Relaxed structures from a DFT study of WO(OH) adsorbed on W(110)

They can include metastable forms and reference structures, such as a clean host or a free molecule. Learned potentials proposed many of the starting structures, and made any amorphous part.

A slab (HO2W65), relaxed in rev-vdW-DF2 with the first 32 atoms held:
68
Lattice="10.9878 0 0 -3.6626 10.3594 0 0 0 22.5" pbc="T T F"
W 0 0 6
W 2.747 0 6
W 5.494 0 6
W 8.241 0 6
W -0.916 2.59 6
W 1.831 2.59 6
W 4.578 2.59 6
W 7.325 2.59 6
W -1.831 5.18 6
W 0.916 5.18 6
W 3.663 5.18 6
W 6.41 5.18 6
W -2.747 7.769 6
W 0 7.769 6
W 2.747 7.769 6
W 5.494 7.769 6
W 0.916 1.295 8.243
W 3.663 1.295 8.243
W 6.41 1.295 8.243
W 9.156 1.295 8.243
W 0 3.885 8.243
W 2.747 3.885 8.243
W 5.494 3.885 8.243
W 8.241 3.885 8.243
W -0.916 6.475 8.243
W 1.831 6.475 8.243
W 4.578 6.475 8.243
W 7.325 6.475 8.243
W -1.831 9.064 8.243
W 0.916 9.064 8.243
W 3.663 9.064 8.243
W 6.41 9.064 8.243
W 2.74 0.003 10.486
W 8.235 -0.001 10.495
W 10.967 0.014 10.501
W -0.917 2.596 10.495
W 1.835 2.587 10.486
W 4.583 2.585 10.493
W 7.343 2.577 10.489
W -1.821 5.203 10.455
W 0.921 5.176 10.494
W 3.669 5.175 10.491
W 6.416 5.177 10.493
W -0.002 7.771 10.495
W 2.752 7.765 10.494
W 5.497 7.767 10.486
W 8.236 7.775 10.486
W 1.812 10.342 10.455
W 0.015 3.89 12.643
W -0.922 6.471 12.638
W 3.663 9.048 12.643
W 0.917 9.071 12.638
W 0.928 1.301 12.655
W 3.647 1.305 12.661
W 6.382 1.279 12.676
W 2.769 3.887 12.66
W 5.504 3.877 12.698
W 8.245 3.916 12.676
W 1.833 6.473 12.659
W 4.583 6.453 12.66
W 7.31 6.486 12.66
W -1.832 9.065 12.652
W 6.408 9.051 12.654
W 9.198 1.266 12.878
W 7.421 2.523 14.704
O 8.932 1.454 14.846
O 6.301 3.318 16.001
H 5.495 3.861 15.973

A slab (HO2W65), relaxed in rev-vdW-DF2 with the first 32 atoms held:
68
Lattice="10.9878 0 0 -3.6626 10.3594 0 0 0 22.5" pbc="T T F"
W 0 0 6
W 2.747 0 6
W 5.494 0 6
W 8.241 0 6
W -0.916 2.59 6
W 1.831 2.59 6
W 4.578 2.59 6
W 7.325 2.59 6
W -1.831 5.18 6
W 0.916 5.18 6
W 3.663 5.18 6
W 6.41 5.18 6
W -2.747 7.769 6
W 0 7.769 6
W 2.747 7.769 6
W 5.494 7.769 6
W 0.916 1.295 8.243
W 3.663 1.295 8.243
W 6.41 1.295 8.243
W 9.156 1.295 8.243
W 0 3.885 8.243
W 2.747 3.885 8.243
W 5.494 3.885 8.243
W 8.241 3.885 8.243
W -0.916 6.475 8.243
W 1.831 6.475 8.243
W 4.578 6.475 8.243
W 7.325 6.475 8.243
W -1.831 9.064 8.243
W 0.916 9.064 8.243
W 3.663 9.064 8.243
W 6.41 9.064 8.243
W 1.853 2.617 10.444
W 5.476 7.74 10.445
W 2.74 0.004 10.497
W 5.493 0.002 10.487
W 10.98 0.005 10.482
W -0.911 2.589 10.495
W 4.588 2.585 10.489
W 7.348 2.574 10.505
W 0.91 5.186 10.49
W 3.664 5.179 10.495
W 6.417 5.172 10.488
W 9.155 5.18 10.487
W -0.017 7.782 10.501
W 2.739 7.772 10.49
W 8.237 7.775 10.498
W 4.58 10.355 10.495
W 0.949 1.325 12.633
W -0.003 3.905 12.644
W 2.746 3.882 12.634
W 4.583 6.477 12.635
W 6.388 9.026 12.63
W 3.643 9.062 12.643
W 3.685 1.296 12.652
W 6.41 1.291 12.662
W 5.497 3.884 12.658
W 8.245 3.889 12.665
W -0.922 6.472 12.66
W 1.828 6.475 12.658
W 7.332 6.453 12.655
W 0.916 9.067 12.659
W -1.811 9.045 12.818
W 9.125 1.317 12.914
W -0.006 0.022 14.589
O 9.454 1.077 14.862
O -2.038 9.243 15.024
H -2.082 8.393 15.497

A slab (HO2W65), relaxed in rev-vdW-DF2 with the first 32 atoms held:
68
Lattice="10.9878 0 0 -3.6626 10.3594 0 0 0 22.5" pbc="T T F"
W 0 0 6
W 2.747 0 6
W 5.494 0 6
W 8.241 0 6
W -0.916 2.59 6
W 1.831 2.59 6
W 4.578 2.59 6
W 7.325 2.59 6
W -1.831 5.18 6
W 0.916 5.18 6
W 3.663 5.18 6
W 6.41 5.18 6
W -2.747 7.769 6
W 0 7.769 6
W 2.747 7.769 6
W 5.494 7.769 6
W 0.916 1.295 8.243
W 3.663 1.295 8.243
W 6.41 1.295 8.243
W 9.156 1.295 8.243
W 0 3.885 8.243
W 2.747 3.885 8.243
W 5.494 3.885 8.243
W 8.241 3.885 8.243
W -0.916 6.475 8.243
W 1.831 6.475 8.243
W 4.578 6.475 8.243
W 7.325 6.475 8.243
W -1.831 9.064 8.243
W 0.916 9.064 8.243
W 3.663 9.064 8.243
W 6.41 9.064 8.243
W 0.94 5.22 10.433
W 2.729 0.011 10.498
W 5.484 0.005 10.495
W 1.827 2.602 10.489
W 4.574 2.591 10.481
W 7.331 2.587 10.512
W 10.062 2.575 10.494
W -1.826 5.18 10.496
W 3.676 5.178 10.488
W 6.429 5.164 10.5
W -0.008 7.785 10.492
W 2.752 7.775 10.492
W 5.502 7.757 10.492
W 8.24 7.766 10.49
W 4.565 10.336 10.463
W 7.317 10.351 10.491
W 6.346 1.27 12.642
W 0.069 3.986 12.614
W 1.835 6.486 12.628
W 3.66 9.049 12.641
W 6.414 9.048 12.649
W 9.138 1.214 12.667
W 3.632 1.298 12.667
W 2.779 3.878 12.663
W 5.489 3.865 12.659
W 7.339 6.434 12.663
W -0.926 6.52 12.658
W 4.585 6.465 12.657
W -1.842 9.071 12.67
W 0.911 9.065 12.664
W 0.871 1.302 12.777
W 8.252 3.853 12.786
O 8.648 2.478 14.352
W -0.445 2.667 14.659
O 0.619 2.84 16.204
H 1.577 3 16.244

A slab (HO2W65), relaxed in rev-vdW-DF2 with the first 32 atoms held:
68
Lattice="10.9878 0 0 -3.6626 10.3594 0 0 0 22.5" pbc="T T F"
W 0 0 6
W 2.747 0 6
W 5.494 0 6
W 8.241 0 6
W -0.916 2.59 6
W 1.831 2.59 6
W 4.578 2.59 6
W 7.325 2.59 6
W -1.831 5.18 6
W 0.916 5.18 6
W 3.663 5.18 6
W 6.41 5.18 6
W -2.747 7.769 6
W 0 7.769 6
W 2.747 7.769 6
W 5.494 7.769 6
W 0.916 1.295 8.243
W 3.663 1.295 8.243
W 6.41 1.295 8.243
W 9.156 1.295 8.243
W 0 3.885 8.243
W 2.747 3.885 8.243
W 5.494 3.885 8.243
W 8.241 3.885 8.243
W -0.916 6.475 8.243
W 1.831 6.475 8.243
W 4.578 6.475 8.243
W 7.325 6.475 8.243
W -1.831 9.064 8.243
W 0.916 9.064 8.243
W 3.663 9.064 8.243
W 6.41 9.064 8.243
W 5.475 0.013 10.506
W 8.232 0.004 10.491
W 1.839 2.571 10.489
W 4.557 2.587 10.491
W 7.32 2.591 10.495
W 10.07 2.591 10.482
W -1.822 5.177 10.488
W 0.925 5.174 10.489
W 3.681 5.189 10.485
W 6.433 5.201 10.453
W -2.744 7.771 10.493
W 0.004 7.764 10.488
W 2.747 7.771 10.485
W 5.489 7.775 10.493
W -0.924 10.343 10.47
W 7.319 10.357 10.491
W 0.912 1.29 12.631
W 7.326 6.466 12.637
W 0.91 9.041 12.646
W -1.835 9.053 12.643
W 6.435 1.317 12.675
W 9.147 1.297 12.654
W -0.007 3.886 12.664
W 2.722 3.894 12.719
W 5.538 3.924 12.664
W 8.277 3.885 12.664
W -0.911 6.469 12.66
W 1.831 6.469 12.659
W 4.569 6.482 12.667
W 3.655 9.069 12.66
W 6.402 9.06 12.658
W 3.652 1.255 12.804
O 3.921 1.461 14.794
W 4.237 3.278 14.775
H 4.215 5.491 16.136
O 4.227 4.52 16.19

A slab (HO2W65), relaxed in rev-vdW-DF2 with the first 32 atoms held:
68
Lattice="10.9878 0 0 -3.6626 10.3594 0 0 0 22.5" pbc="T T F"
W 0 0 6
W 2.747 0 6
W 5.494 0 6
W 8.241 0 6
W -0.916 2.59 6
W 1.831 2.59 6
W 4.578 2.59 6
W 7.325 2.59 6
W -1.831 5.18 6
W 0.916 5.18 6
W 3.663 5.18 6
W 6.41 5.18 6
W -2.747 7.769 6
W 0 7.769 6
W 2.747 7.769 6
W 5.494 7.769 6
W 0.916 1.295 8.243
W 3.663 1.295 8.243
W 6.41 1.295 8.243
W 9.156 1.295 8.243
W 0 3.885 8.243
W 2.747 3.885 8.243
W 5.494 3.885 8.243
W 8.241 3.885 8.243
W -0.916 6.475 8.243
W 1.831 6.475 8.243
W 4.578 6.475 8.243
W 7.325 6.475 8.243
W -1.831 9.064 8.243
W 0.916 9.064 8.243
W 3.663 9.064 8.243
W 6.41 9.064 8.243
W 2.738 0.003 10.488
W 10.979 0.006 10.492
W -0.912 2.596 10.491
W 1.831 2.591 10.488
W 4.563 2.597 10.478
W 7.324 2.588 10.477
W -1.81 5.199 10.46
W 0.933 5.179 10.496
W 3.679 5.175 10.501
W 6.422 5.179 10.497
W -2.746 7.774 10.487
W 0.004 7.77 10.496
W 2.764 7.766 10.502
W 5.492 7.767 10.495
W 1.816 10.328 10.455
W 4.577 10.353 10.507
W 6.28 1.27 12.574
W -0.908 6.456 12.634
W 0.905 9.05 12.632
W 0.891 1.284 12.665
W 3.627 1.303 12.652
W 9.183 1.269 12.743
W 0.029 3.877 12.656
W 2.775 3.884 12.666
W 8.261 3.885 12.691
W 1.857 6.489 12.663
W 4.596 6.487 12.671
W 7.323 6.477 12.661
W 6.466 9.024 12.653
W -1.825 9.059 12.662
W 3.702 9.092 12.732
W 5.529 3.863 12.777
O 7.637 0.653 14.071
W 7.276 2.623 14.611
O 7.049 3.611 16.196
H 6.98 4.568 16.34
